Relaxed point defects in MgZrO3 (R-3)

Each is one defect in a periodic cell, named by the atoms that it adds and removes. Nearby atoms may have rearranged, and its site needn't be the most stable one. Unless it was free, the lattice is the bulk crystal's, which may come from another functional.

One O vacancy (Mg16O47Zr16, charge +2), loosely relaxed in r2SCAN:
79
Lattice="-5.3354 -9.2412 0 -10.6708 0 0 -5.3354 -3.0804 -9.415" pbc="T T T"
Mg -8.059 -4.625 -9.187
Mg -15.961 -9.221 -9.121
Mg -10.663 -9.225 -9.116
Mg -13.327 -4.625 -9.108
O -7.286 -2.934 -8.291
O -14.94 -10.78 -8.18
O -9.586 -10.83 -8.162
O -12.535 -9.419 -8.199
O -17.854 -9.305 -8.23
O -15.185 -7.506 -8.204
O -9.835 -7.521 -8.224
O -12.256 -6.183 -8.221
O -6.891 -6.058 -8.21
O -9.899 -4.773 -8.228
O -15.151 -4.723 -8.157
O -12.564 -2.914 -8.174
Zr -5.498 -3.078 -7.554
Zr -13.317 -7.715 -7.435
Zr -7.982 -7.524 -7.409
Zr -10.663 -3.093 -7.41
Zr -18.554 -10.551 -6.886
Zr -13.37 -10.754 -6.672
Zr -10.693 -6.175 -6.705
Zr -15.931 -6.141 -6.678
O -11.409 -11.006 -5.957
O -16.852 -10.94 -5.895
O -14.136 -9.086 -5.885
O -8.781 -9.048 -5.926
O -11.738 -7.708 -5.901
O -17.063 -7.648 -5.91
O -14.092 -6.333 -5.876
O -8.803 -6.286 -5.911
O -11.471 -4.485 -5.888
O -5.97 -4.377 -5.893
O -9.077 -3.074 -5.899
Mg -10.645 -9.257 -5.033
Mg -16.017 -9.228 -4.992
Mg -8.02 -4.615 -4.982
Mg -13.176 -4.858 -4.848
Mg -13.334 -7.775 -4.391
Mg -8.002 -7.695 -4.403
Mg -10.673 -3.085 -4.402
Mg -5.486 -3.101 -4.284
O -4.249 -4.637 -3.57
O -12.59 -3.282 -3.575
O -4.501 -1.444 -3.607
O -12.26 -9.323 -3.548
O -6.942 -9.251 -3.533
O -15.225 -7.852 -3.514
O -9.886 -7.869 -3.53
O -7.181 -5.983 -3.53
O -9.62 -4.654 -3.504
O -7.292 -3.24 -3.517
O -9.881 -1.381 -3.529
O -12.534 -6.091 -3.437
Zr -2.658 -1.558 -2.756
Zr -10.648 -6.192 -2.687
Zr -5.334 -6.156 -2.711
Zr -8.052 -1.541 -2.683
Zr -10.679 -9.267 -2.023
Zr -16.038 -9.242 -2.016
Zr -8.012 -4.627 -1.976
Zr -13.334 -4.63 -1.946
O -14.179 -9.417 -1.189
O -8.819 -9.428 -1.239
O -11.443 -7.599 -1.163
O -6.118 -7.558 -1.169
O -14.41 -6.157 -1.168
O -9.076 -6.159 -1.168
O -11.486 -4.788 -1.162
O -6.142 -4.78 -1.197
O -8.795 -2.941 -1.166
O -3.464 -2.933 -1.201
O -11.746 -1.541 -1.206
O -6.414 -1.537 -1.194
Mg -13.35 -7.75 -0.397
Mg -8.022 -7.711 -0.315
Mg -10.664 -3.069 -0.293
Mg -5.346 -3.082 -0.3

One Mg vacancy (Mg15O48Zr16, charge -2), loosely relaxed in r2SCAN:
79
Lattice="-5.3354 -9.2412 0 -10.6708 0 0 -5.3354 -3.0804 -9.415" pbc="T T T"
Mg -10.667 -9.279 -9.113
Mg -16.007 -9.243 -9.138
Mg -13.376 -4.606 -9.112
Mg -7.972 -4.598 -9.112
O -12.575 -9.363 -8.265
O -6.945 -6.209 -8.266
O -12.493 -2.912 -8.267
O -14.949 -10.796 -8.239
O -9.594 -10.814 -8.206
O -17.879 -9.381 -8.238
O -15.189 -7.55 -8.241
O -9.873 -7.546 -8.228
O -12.268 -6.158 -8.228
O -15.24 -4.766 -8.204
O -9.87 -4.779 -8.226
O -7.178 -2.901 -8.208
Zr -13.333 -7.692 -7.426
Zr -8.012 -7.701 -7.426
Zr -10.668 -3.09 -7.427
Zr -5.336 -3.078 -7.218
Zr -18.668 -10.783 -6.722
Zr -13.341 -10.778 -6.723
Zr -16.007 -6.171 -6.722
Zr -10.672 -6.163 -6.693
O -11.509 -10.819 -5.995
O -6.225 -4.561 -6.005
O -14.285 -3.11 -5.997
O -16.798 -10.942 -5.908
O -14.139 -9.078 -5.911
O -8.788 -9.089 -5.909
O -17.083 -7.709 -5.91
O -11.738 -7.692 -5.909
O -14.148 -6.33 -5.907
O -8.814 -6.322 -5.908
O -11.463 -4.474 -5.91
O -9.079 -3.068 -5.909
Mg -10.665 -9.291 -4.982
Mg -16.004 -9.242 -4.99
Mg -13.379 -4.602 -4.981
Mg -7.964 -4.594 -4.982
Mg -13.341 -7.695 -4.413
Mg -8.009 -7.707 -4.414
Mg -10.664 -3.082 -4.414
O -6.925 -9.251 -3.512
O -12.267 -9.235 -3.521
O -15.219 -7.859 -3.512
O -9.873 -7.808 -3.529
O -12.493 -6.026 -3.535
O -7.207 -6.008 -3.521
O -4.139 -4.801 -3.486
O -9.642 -4.647 -3.532
O -7.431 -3.253 -3.487
O -12.535 -3.239 -3.519
O -9.866 -1.374 -3.513
O -4.438 -1.183 -3.489
Zr -10.672 -6.16 -2.707
Zr -5.343 -6.144 -2.721
Zr -2.676 -1.554 -2.721
Zr -7.983 -1.534 -2.72
Zr -16.004 -9.242 -1.978
Zr -10.64 -9.245 -1.999
Zr -13.356 -4.652 -1.997
Zr -8.018 -4.598 -1.998
O -14.152 -9.4 -1.178
O -6.126 -7.556 -1.181
O -11.463 -7.548 -1.19
O -9.075 -6.158 -1.19
O -11.474 -4.782 -1.189
O -6.152 -4.777 -1.199
O -8.8 -2.924 -1.15
O -3.457 -2.94 -1.198
O -11.735 -1.53 -1.18
O -6.396 -1.529 -1.2
O -8.801 -9.4 -1.147
O -14.41 -6.163 -1.146
Mg -13.338 -7.712 -0.29
Mg -7.993 -7.698 -0.29
Mg -10.677 -3.077 -0.29
Mg -5.334 -3.082 -0.305

One Mg vacancy (Mg15O48Zr16, charge -1, atomic moments summing to 0.9 μB), loosely relaxed in r2SCAN:
79
Lattice="-5.3354 -9.2412 0 -10.6708 0 0 -5.3354 -3.0804 -9.415" pbc="T T T"
Mg -10.661 -9.278 -9.106
Mg -16.006 -9.244 -9.124
Mg -13.373 -4.607 -9.102
Mg -7.975 -4.594 -9.105
O -12.576 -9.364 -8.276
O -6.942 -6.207 -8.268
O -12.487 -2.908 -8.274
O -14.945 -10.797 -8.244
O -9.591 -10.813 -8.213
O -17.881 -9.379 -8.244
O -15.185 -7.549 -8.242
O -9.871 -7.544 -8.229
O -12.265 -6.16 -8.226
O -15.24 -4.766 -8.209
O -9.87 -4.78 -8.225
O -7.176 -2.903 -8.21
Zr -13.329 -7.695 -7.421
Zr -8.012 -7.704 -7.419
Zr -10.665 -3.086 -7.424
Zr -5.328 -3.073 -7.231
Zr -18.66 -10.776 -6.725
Zr -13.35 -10.781 -6.721
Zr -15.994 -6.181 -6.728
Zr -10.668 -6.164 -6.692
O -11.511 -10.826 -5.995
O -6.229 -4.56 -6.001
O -14.286 -3.107 -6.003
O -16.797 -10.942 -5.905
O -14.138 -9.08 -5.908
O -8.788 -9.091 -5.905
O -17.079 -7.705 -5.906
O -11.742 -7.688 -5.903
O -14.145 -6.326 -5.901
O -8.816 -6.328 -5.899
O -11.452 -4.474 -5.904
O -9.076 -3.069 -5.902
Mg -10.675 -9.289 -4.994
Mg -16.005 -9.243 -4.991
Mg -13.362 -4.59 -5.005
Mg -7.974 -4.607 -4.99
Mg -13.347 -7.702 -4.416
Mg -8.005 -7.711 -4.418
Mg -10.664 -3.075 -4.416
O -6.922 -9.25 -3.506
O -12.27 -9.237 -3.512
O -15.221 -7.86 -3.505
O -9.874 -7.818 -3.525
O -12.521 -6.019 -3.522
O -7.213 -6.01 -3.511
O -4.119 -4.806 -3.513
O -9.64 -4.642 -3.522
O -7.443 -3.269 -3.501
O -12.537 -3.241 -3.514
O -9.864 -1.372 -3.506
O -4.452 -1.178 -3.498
Zr -10.674 -6.164 -2.705
Zr -5.36 -6.166 -2.717
Zr -2.666 -1.552 -2.723
Zr -7.989 -1.531 -2.72
Zr -16.008 -9.248 -1.971
Zr -10.648 -9.243 -1.981
Zr -13.345 -4.632 -1.97
Zr -8.018 -4.6 -1.983
O -14.144 -9.406 -1.187
O -8.801 -9.403 -1.153
O -11.467 -7.538 -1.197
O -6.126 -7.55 -1.184
O -14.415 -6.156 -1.157
O -9.086 -6.157 -1.194
O -11.466 -4.779 -1.189
O -6.142 -4.768 -1.215
O -8.795 -2.922 -1.151
O -3.469 -2.934 -1.205
O -11.742 -1.534 -1.183
O -6.396 -1.54 -1.21
Mg -13.343 -7.71 -0.292
Mg -7.996 -7.704 -0.291
Mg -10.668 -3.067 -0.286
Mg -5.335 -3.079 -0.295

One Zr vacancy (Mg16O48Zr15, charge -4), loosely relaxed in r2SCAN:
79
Lattice="-5.3354 -9.2412 0 -10.6708 0 0 -5.3354 -3.0804 -9.415" pbc="T T T"
Mg -10.653 -9.266 -9.098
Mg -16.007 -9.241 -9.138
Mg -13.372 -4.625 -9.099
Mg -7.993 -4.589 -9.097
O -15.002 -10.758 -8.283
O -9.503 -10.636 -8.308
O -17.823 -9.351 -8.281
O -15.193 -7.611 -8.284
O -15.133 -4.931 -8.307
O -7.377 -2.911 -8.307
O -12.528 -9.373 -8.242
O -9.797 -7.516 -8.24
O -12.28 -6.237 -8.238
O -6.96 -6.159 -8.24
O -9.934 -4.725 -8.238
O -12.527 -2.945 -8.243
Zr -13.442 -7.754 -7.371
Zr -7.904 -7.761 -7.37
Zr -10.67 -2.962 -7.371
Zr -13.048 -10.961 -6.803
Zr -18.976 -10.946 -6.801
Zr -10.671 -6.162 -6.757
Zr -15.995 -5.817 -6.805
O -16.895 -10.947 -5.917
O -14.085 -9.157 -5.919
O -8.763 -9.113 -5.866
O -11.729 -7.653 -5.862
O -17.039 -7.616 -5.918
O -14.183 -6.336 -5.864
O -8.851 -6.329 -5.859
O -11.433 -4.5 -5.861
O -9.069 -3.032 -5.866
O -11.469 -10.806 -5.691
O -6.246 -4.53 -5.687
O -14.297 -3.147 -5.689
Mg -16.006 -9.24 -5.103
Mg -10.648 -9.179 -4.973
Mg -13.295 -4.671 -4.972
Mg -8.067 -4.631 -4.972
Mg -5.336 -3.079 -4.627
Mg -13.356 -7.725 -4.436
Mg -7.974 -7.701 -4.437
Mg -10.685 -3.053 -4.437
O -12.275 -9.196 -3.455
O -6.921 -9.239 -3.509
O -15.213 -7.867 -3.508
O -9.867 -7.848 -3.507
O -12.534 -6.013 -3.51
O -7.239 -6.031 -3.454
O -9.611 -4.62 -3.508
O -4.244 -4.631 -3.467
O -12.496 -3.252 -3.452
O -7.225 -3.247 -3.467
O -9.879 -1.371 -3.512
O -4.537 -1.361 -3.469
Zr -5.333 -6.165 -2.757
Zr -8.011 -1.537 -2.756
Zr -2.662 -1.535 -2.758
Zr -10.672 -6.159 -2.724
Zr -10.682 -9.258 -1.971
Zr -13.346 -4.604 -1.97
Zr -7.984 -4.622 -1.97
Zr -16.007 -9.243 -1.935
O -14.408 -6.156 -1.251
O -8.798 -2.927 -1.252
O -14.127 -9.4 -1.224
O -8.808 -9.399 -1.249
O -11.471 -7.541 -1.214
O -6.139 -7.533 -1.225
O -9.077 -6.165 -1.214
O -11.466 -4.778 -1.212
O -6.123 -4.782 -1.191
O -3.469 -2.911 -1.194
O -11.75 -1.549 -1.223
O -6.417 -1.549 -1.193
Mg -13.351 -7.678 -0.277
Mg -8.016 -7.724 -0.277
Mg -10.643 -3.079 -0.275
Mg -5.335 -3.08 -0.276

One Zr vacancy (Mg16O48Zr15, charge -3, atomic moments summing to 0.8 μB), loosely relaxed in r2SCAN:
79
Lattice="-5.3354 -9.2412 0 -10.6708 0 0 -5.3354 -3.0804 -9.415" pbc="T T T"
Mg -15.999 -9.214 -9.154
Mg -13.26 -4.617 -9.159
Mg -10.656 -9.274 -9.107
Mg -8.002 -4.595 -9.09
O -14.988 -10.728 -8.281
O -9.498 -10.654 -8.312
O -17.812 -9.335 -8.293
O -15.172 -7.481 -8.294
O -15.073 -4.996 -8.325
O -7.36 -2.915 -8.306
O -12.521 -9.372 -8.239
O -9.814 -7.517 -8.246
O -12.278 -6.22 -8.237
O -6.946 -6.162 -8.206
O -9.934 -4.718 -8.235
O -12.523 -2.939 -8.245
Zr -7.959 -7.782 -7.388
Zr -10.661 -2.939 -7.367
Zr -13.395 -7.755 -7.35
Zr -18.963 -10.96 -6.792
Zr -13.046 -10.951 -6.8
Zr -10.669 -6.122 -6.752
Zr -16.078 -5.959 -6.684
O -16.891 -10.948 -5.915
O -14.096 -9.132 -5.925
O -8.763 -9.11 -5.88
O -17.045 -7.635 -5.897
O -11.737 -7.637 -5.87
O -14.204 -6.331 -5.865
O -8.85 -6.331 -5.862
O -11.439 -4.487 -5.854
O -9.066 -3.025 -5.873
O -11.456 -10.812 -5.702
O -6.25 -4.547 -5.698
O -14.314 -3.171 -5.717
Mg -16.001 -9.268 -5.069
Mg -10.651 -9.176 -4.976
Mg -13.301 -4.669 -4.97
Mg -8.087 -4.624 -4.965
Mg -5.33 -3.078 -4.617
Mg -13.357 -7.723 -4.421
Mg -7.99 -7.705 -4.425
Mg -10.694 -3.057 -4.434
O -12.276 -9.202 -3.464
O -6.922 -9.24 -3.503
O -15.215 -7.866 -3.504
O -9.868 -7.849 -3.512
O -12.539 -6.012 -3.514
O -7.241 -6.025 -3.461
O -9.616 -4.616 -3.507
O -4.255 -4.631 -3.471
O -12.508 -3.25 -3.455
O -7.223 -3.25 -3.484
O -9.884 -1.373 -3.515
O -4.528 -1.362 -3.479
Zr -8.012 -1.544 -2.776
Zr -10.675 -6.16 -2.734
Zr -5.339 -6.164 -2.744
Zr -2.665 -1.535 -2.747
Zr -10.677 -9.254 -1.978
Zr -13.358 -4.606 -1.979
Zr -7.986 -4.612 -1.971
Zr -16.004 -9.236 -1.941
O -14.127 -9.418 -1.207
O -8.807 -9.399 -1.241
O -11.465 -7.54 -1.218
O -6.143 -7.535 -1.218
O -14.412 -6.159 -1.245
O -9.085 -6.145 -1.205
O -11.474 -4.784 -1.213
O -6.127 -4.784 -1.189
O -8.804 -2.917 -1.247
O -3.457 -2.913 -1.178
O -6.406 -1.556 -1.207
O -11.739 -1.542 -1.201
Mg -13.338 -7.674 -0.28
Mg -8.022 -7.72 -0.282
Mg -10.696 -3.101 -0.334
Mg -5.324 -3.085 -0.282

One interstitial O atom (Mg16O49Zr16, charge -2), loosely relaxed in r2SCAN:
81
Lattice="-5.3354 -9.2412 0 -10.6708 0 0 -5.3354 -3.0804 -9.415" pbc="T T T"
Mg -10.675 -9.218 -9.179
Mg -16.01 -9.221 -9.092
Mg -13.333 -4.624 -9.114
Mg -7.943 -4.594 -9.005
O -12.539 -11.948 -8.407
O -6.937 -6.303 -8.303
O -14.982 -10.776 -8.198
O -9.592 -10.755 -8.245
O -17.89 -9.431 -8.218
O -12.554 -9.296 -8.233
O -15.213 -7.54 -8.182
O -9.851 -7.53 -8.218
O -12.241 -6.156 -8.223
O -15.179 -4.783 -8.211
O -9.855 -4.744 -8.18
O -12.541 -2.942 -8.203
Zr -5.396 -3.086 -7.532
Zr -7.977 -7.736 -7.399
Zr -13.39 -7.634 -7.396
Zr -10.677 -3.065 -7.381
Zr -13.323 -10.765 -6.755
Zr -18.733 -10.831 -6.694
Zr -10.657 -6.176 -6.684
Zr -16.082 -6.069 -6.575
O -6.646 -4.37 -6.61
O -16.871 -10.955 -5.875
O -11.474 -10.966 -5.918
O -14.114 -9.093 -5.898
O -8.814 -9.143 -5.87
O -17.105 -7.761 -5.915
O -11.718 -7.69 -5.866
O -8.812 -6.361 -5.86
O -14.087 -6.303 -5.889
O -11.446 -4.483 -5.862
O -14.487 -3.141 -5.913
O -9.094 -3.005 -5.886
Mg -10.686 -9.277 -4.998
Mg -16.007 -9.247 -5.01
Mg -7.9 -4.651 -5.027
Mg -13.322 -4.631 -4.914
O -5.688 -5.339 -4.736
Mg -13.326 -7.699 -4.409
Mg -8.026 -7.738 -4.377
Mg -5.276 -3.151 -4.363
Mg -10.643 -3.072 -4.387
O -12.275 -9.287 -3.522
O -6.924 -9.27 -3.496
O -9.917 -7.864 -3.507
O -15.194 -7.834 -3.523
O -12.514 -6.001 -3.471
O -9.595 -4.614 -3.499
O -7.203 -3.265 -3.524
O -9.84 -1.357 -3.524
O -4.499 -1.389 -3.502
O -12.448 -3.194 -3.446
O -4.058 -4.424 -3.307
O -7.406 -6.171 -3.248
Zr -5.337 -6.055 -2.869
Zr -10.661 -6.141 -2.698
Zr -8.01 -1.573 -2.706
Zr -2.643 -1.555 -2.651
Zr -15.992 -9.163 -2.001
Zr -10.674 -9.238 -1.996
Zr -8 -4.67 -1.955
Zr -13.324 -4.606 -1.857
O -14.135 -9.4 -1.186
O -8.827 -9.366 -1.202
O -11.474 -7.561 -1.186
O -6.097 -7.5 -1.215
O -14.389 -6.157 -1.181
O -11.411 -4.778 -1.174
O -6.106 -4.732 -1.228
O -8.785 -2.923 -1.178
O -6.396 -1.533 -1.182
O -9.124 -6.13 -1.106
O -3.405 -2.871 -1.089
O -11.697 -1.464 -1.134
Mg -7.994 -7.65 -0.367
Mg -13.343 -7.697 -0.285
Mg -5.311 -3.057 -0.27
Mg -10.642 -3.082 -0.237

One interstitial O atom (Mg16O49Zr16, charge -1, atomic moments summing to 0.9 μB), loosely relaxed in r2SCAN:
81
Lattice="-5.3354 -9.2412 0 -10.6708 0 0 -5.3354 -3.0804 -9.415" pbc="T T T"
Mg -10.675 -9.228 -9.183
Mg -16.003 -9.233 -9.101
Mg -13.337 -4.625 -9.113
Mg -7.983 -4.614 -9.071
O -6.929 -6.259 -8.29
O -7.2 -2.834 -8.308
O -14.957 -10.791 -8.199
O -9.611 -10.78 -8.246
O -17.903 -9.405 -8.221
O -12.542 -9.376 -8.22
O -15.193 -7.549 -8.197
O -9.854 -7.536 -8.232
O -12.256 -6.18 -8.24
O -15.205 -4.772 -8.197
O -9.875 -4.757 -8.19
O -12.542 -2.928 -8.212
Zr -5.36 -3.059 -7.48
Zr -13.354 -7.686 -7.411
Zr -7.998 -7.705 -7.399
Zr -10.684 -3.077 -7.392
Zr -18.703 -10.8 -6.695
Zr -13.339 -10.786 -6.707
Zr -10.69 -6.178 -6.696
Zr -16.017 -6.135 -6.649
O -6.626 -4.464 -6.383
O -11.478 -10.988 -5.889
O -16.858 -10.943 -5.88
O -14.122 -9.106 -5.893
O -8.806 -9.125 -5.878
O -17.095 -7.715 -5.904
O -11.72 -7.717 -5.884
O -8.855 -6.366 -5.868
O -14.06 -6.34 -5.914
O -11.466 -4.481 -5.877
O -14.465 -3.101 -5.909
O -9.117 -3.029 -5.875
Mg -10.675 -9.266 -4.991
Mg -16.011 -9.238 -5.003
Mg -8.069 -4.64 -4.978
Mg -13.339 -4.628 -4.921
O -5.437 -5.153 -4.833
Mg -13.325 -7.7 -4.41
Mg -8.025 -7.726 -4.385
Mg -10.669 -3.057 -4.385
Mg -5.287 -3.095 -4.35
O -12.271 -9.274 -3.515
O -6.931 -9.258 -3.506
O -9.902 -7.86 -3.502
O -15.215 -7.8 -3.533
O -12.522 -6.004 -3.47
O -9.614 -4.609 -3.499
O -7.216 -3.248 -3.516
O -4.499 -1.377 -3.498
O -9.847 -1.342 -3.526
O -7.339 -6.064 -3.4
O -12.463 -3.207 -3.448
O -4.069 -4.433 -3.272
Zr -5.339 -6.038 -2.853
Zr -10.666 -6.152 -2.704
Zr -8.014 -1.553 -2.703
Zr -2.638 -1.557 -2.669
Zr -16.002 -9.16 -2.005
Zr -10.665 -9.243 -1.988
Zr -8.011 -4.645 -1.959
Zr -13.31 -4.621 -1.846
O -14.147 -9.396 -1.186
O -8.82 -9.387 -1.18
O -11.464 -7.557 -1.181
O -6.132 -7.495 -1.23
O -14.407 -6.168 -1.185
O -11.398 -4.785 -1.166
O -6.124 -4.747 -1.227
O -8.79 -2.921 -1.175
O -11.703 -1.468 -1.157
O -6.401 -1.528 -1.178
O -9.086 -6.154 -1.142
O -3.408 -2.885 -1.1
Mg -13.341 -7.705 -0.293
Mg -7.993 -7.684 -0.315
Mg -10.652 -3.069 -0.265
Mg -5.318 -3.066 -0.284

One interstitial Zr atom (Mg16O48Zr17, charge +4), relaxed in r2SCAN:
81
Lattice="-5.3354 -9.2412 0 -10.6708 0 0 -5.3354 -3.0804 -9.415" pbc="T T T"
Mg -16.014 -9.303 -9.058
Mg -10.617 -9.222 -9.058
Mg -13.383 -4.59 -9.058
O -12.66 -9.251 -8.266
O -15.022 -7.516 -8.262
O -12.333 -6.339 -8.26
O -14.927 -10.845 -8.179
O -9.569 -10.743 -8.194
O -17.852 -9.448 -8.193
O -9.822 -7.511 -8.181
O -7.01 -6.048 -8.188
O -15.261 -4.758 -8.179
O -9.73 -4.77 -8.188
O -7.265 -3.052 -8.189
O -12.59 -2.922 -8.192
Zr -7.937 -7.771 -7.458
Zr -10.76 -3.107 -7.458
Zr -5.309 -2.995 -7.46
Mg -8.002 -4.624 -7.091
Zr -13.338 -7.704 -7.001
Zr -13.393 -10.787 -6.697
Zr -10.642 -6.21 -6.7
Zr -15.98 -6.116 -6.7
Zr -18.674 -10.784 -6.648
O -11.498 -10.903 -6.001
O -17.031 -7.694 -5.995
O -11.486 -4.512 -5.997
O -16.768 -10.991 -5.921
O -8.778 -9.031 -5.923
O -8.733 -6.144 -5.918
O -6.319 -4.497 -5.919
O -8.956 -3.23 -5.92
O -14.47 -3.09 -5.921
O -14.124 -9.152 -5.769
O -11.691 -7.663 -5.771
O -14.198 -6.301 -5.768
Mg -10.684 -9.254 -4.971
Mg -16.007 -9.227 -4.969
Mg -13.322 -4.632 -4.969
Mg -8.019 -7.815 -4.393
Zr -8.001 -4.624 -4.398
Mg -10.759 -3.013 -4.393
Mg -5.228 -3.042 -4.393
Mg -13.338 -7.704 -4.066
O -6.894 -9.289 -3.596
O -12.597 -3.25 -3.597
O -4.515 -1.329 -3.599
O -9.892 -7.803 -3.507
O -7.21 -6.195 -3.505
O -4.303 -4.668 -3.506
O -9.759 -4.523 -3.507
O -7.037 -3.145 -3.516
O -9.813 -1.395 -3.506
O -12.283 -9.305 -3.443
O -15.252 -7.818 -3.443
O -12.479 -5.989 -3.444
Zr -2.667 -1.543 -2.836
Zr -10.617 -6.144 -2.601
Zr -5.376 -6.128 -2.602
Zr -8.012 -1.599 -2.601
Zr -15.999 -9.225 -1.999
Zr -10.691 -9.246 -2
Zr -13.325 -4.639 -1.999
O -8.791 -9.404 -1.28
O -3.471 -2.916 -1.281
O -11.747 -1.553 -1.279
O -14.166 -9.413 -1.152
O -11.447 -7.567 -1.153
O -14.404 -6.134 -1.153
O -6.12 -7.579 -1.088
O -9.081 -6.195 -1.068
O -11.503 -4.777 -1.089
O -6.106 -4.768 -1.071
O -8.821 -2.91 -1.07
O -6.385 -1.516 -1.09
Zr -8.002 -4.629 -0.524
Mg -8.02 -7.8 -0.318
Mg -13.338 -7.705 -0.294
Mg -5.245 -3.05 -0.32
Mg -10.74 -3.023 -0.318
Mg -2.667 -1.544 -0.074

One interstitial Zr atom (Mg16O48Zr17, charge +3, atomic moments summing to 0.8 μB), loosely relaxed in r2SCAN:
81
Lattice="-5.3354 -9.2412 0 -10.6708 0 0 -5.3354 -3.0804 -9.415" pbc="T T T"
Mg -16.032 -9.3 -9.058
Mg -10.609 -9.239 -9.058
Mg -13.372 -4.576 -9.057
O -14.935 -10.836 -8.169
O -9.571 -10.764 -8.194
O -17.87 -9.438 -8.195
O -12.611 -9.373 -8.249
O -15.148 -7.5 -8.245
O -9.827 -7.521 -8.172
O -12.257 -6.242 -8.248
O -7.03 -6.04 -8.19
O -15.251 -4.756 -8.169
O -9.715 -4.757 -8.19
O -7.262 -3.074 -8.19
O -12.573 -2.912 -8.194
Zr -7.947 -7.753 -7.449
Zr -10.739 -3.108 -7.448
Zr -5.321 -3.013 -7.448
Zr -13.339 -7.706 -7.1
Mg -8.003 -4.624 -7.083
Zr -18.674 -10.783 -6.655
Zr -13.37 -10.759 -6.698
Zr -10.675 -6.203 -6.698
Zr -15.969 -6.148 -6.698
O -11.485 -10.927 -5.968
O -17.057 -7.696 -5.967
O -11.477 -4.49 -5.97
O -16.773 -10.981 -5.918
O -8.786 -9.04 -5.919
O -8.741 -6.145 -5.919
O -6.318 -4.506 -5.918
O -8.95 -3.223 -5.919
O -14.457 -3.091 -5.918
O -14.132 -9.141 -5.782
O -11.696 -7.675 -5.788
O -14.186 -6.299 -5.784
Mg -16.001 -9.226 -4.974
Mg -10.688 -9.25 -4.975
Mg -13.324 -4.637 -4.974
Mg -8.014 -7.817 -4.404
Zr -8 -4.622 -4.395
Mg -10.762 -3.015 -4.403
Mg -5.228 -3.035 -4.403
Mg -13.338 -7.705 -4.165
O -6.894 -9.294 -3.594
O -12.6 -3.248 -3.595
O -4.51 -1.327 -3.596
O -9.888 -7.8 -3.508
O -7.209 -6.203 -3.516
O -4.305 -4.668 -3.508
O -9.767 -4.521 -3.52
O -7.029 -3.144 -3.519
O -9.812 -1.399 -3.507
O -12.288 -9.304 -3.445
O -15.247 -7.813 -3.446
O -12.477 -5.995 -3.446
Zr -2.666 -1.544 -2.826
Zr -10.604 -6.136 -2.595
Zr -5.39 -6.122 -2.595
Zr -8.011 -1.613 -2.593
Zr -15.989 -9.222 -2.008
Zr -10.697 -9.238 -2.008
Zr -13.328 -4.648 -2.008
O -8.794 -9.402 -1.276
O -3.469 -2.921 -1.277
O -11.743 -1.548 -1.278
O -14.161 -9.407 -1.15
O -11.454 -7.566 -1.151
O -14.401 -6.14 -1.15
O -6.12 -7.587 -1.101
O -9.103 -6.206 -1.05
O -11.511 -4.773 -1.101
O -6.082 -4.784 -1.054
O -8.823 -2.883 -1.052
O -6.377 -1.51 -1.102
Zr -8.001 -4.625 -0.472
Mg -8.017 -7.796 -0.309
Mg -13.338 -7.705 -0.299
Mg -10.742 -3.025 -0.309
Mg -5.248 -3.05 -0.31
Mg -2.667 -1.544 -0.067

O in place of one Mg atom (Mg15O49Zr16, charge +2, atomic moments summing to 1.7 μB), loosely relaxed in r2SCAN:
80
Lattice="-5.3354 -9.2412 0 -10.6708 0 0 -5.3354 -3.0804 -9.415" pbc="T T T"
Mg -16.018 -9.253 -9.122
Mg -10.669 -9.254 -9.124
Mg -8.011 -4.636 -9.088
Mg -13.333 -4.618 -9.042
O -12.579 -9.39 -8.301
O -15.185 -7.544 -8.274
O -15.249 -4.772 -8.26
O -12.474 -2.899 -8.267
O -14.935 -10.826 -8.249
O -9.577 -10.792 -8.249
O -17.884 -9.378 -8.219
O -9.882 -7.556 -8.227
O -12.276 -6.182 -8.241
O -6.966 -6.195 -8.235
O -9.868 -4.792 -8.212
O -7.185 -2.955 -8.221
Zr -13.309 -7.737 -7.434
Zr -8.045 -7.726 -7.398
Zr -10.658 -3.094 -7.409
Zr -5.288 -3.021 -7.352
Zr -15.962 -6.246 -6.797
Zr -18.632 -10.789 -6.706
Zr -13.349 -10.791 -6.712
Zr -10.708 -6.162 -6.727
O -11.48 -10.806 -6.057
O -6.356 -4.542 -6.08
O -14.331 -3.127 -6.028
O -16.777 -10.946 -5.901
O -14.133 -9.087 -5.92
O -8.794 -9.139 -5.857
O -17.083 -7.684 -5.896
O -11.774 -7.685 -5.916
O -8.886 -6.408 -5.852
O -14.16 -6.33 -5.922
O -11.431 -4.474 -5.878
O -9.036 -3.077 -5.841
Mg -10.729 -9.198 -5.077
Mg -8.12 -4.741 -5.071
Mg -15.997 -9.244 -5.014
Mg -13.353 -4.605 -5.029
Mg -13.365 -7.683 -4.432
Mg -8.003 -7.736 -4.409
Mg -10.658 -3.061 -4.411
O -5.359 -2.761 -3.879
O -12.451 -6.031 -3.558
O -6.959 -9.272 -3.495
O -12.275 -9.229 -3.488
O -15.242 -7.877 -3.509
O -9.875 -7.942 -3.477
O -7.199 -5.877 -3.545
O -14.754 -4.843 -3.536
O -9.49 -4.57 -3.479
O -12.544 -3.233 -3.532
O -6.644 -2.875 -3.548
O -4.736 -1.535 -3.523
O -9.862 -1.371 -3.5
Zr -10.644 -6.146 -2.774
Zr -5.32 -6.135 -2.737
Zr -2.599 -1.601 -2.651
Zr -8.075 -1.402 -2.602
Zr -16.063 -9.176 -1.998
Zr -13.319 -4.682 -1.996
Zr -10.729 -9.152 -1.898
Zr -8.02 -4.741 -1.888
O -11.412 -4.785 -1.253
O -8.848 -9.453 -1.207
O -14.164 -9.38 -1.192
O -11.494 -7.482 -1.189
O -6.174 -7.528 -1.199
O -14.425 -6.166 -1.177
O -9.072 -6.225 -1.175
O -6.113 -4.741 -1.247
O -8.732 -2.95 -1.247
O -3.464 -2.966 -1.232
O -11.762 -1.55 -1.231
O -6.413 -1.495 -1.161
Mg -8.014 -7.758 -0.27
Mg -13.361 -7.67 -0.263
Mg -10.647 -3.072 -0.342
Mg -5.328 -3.077 -0.301
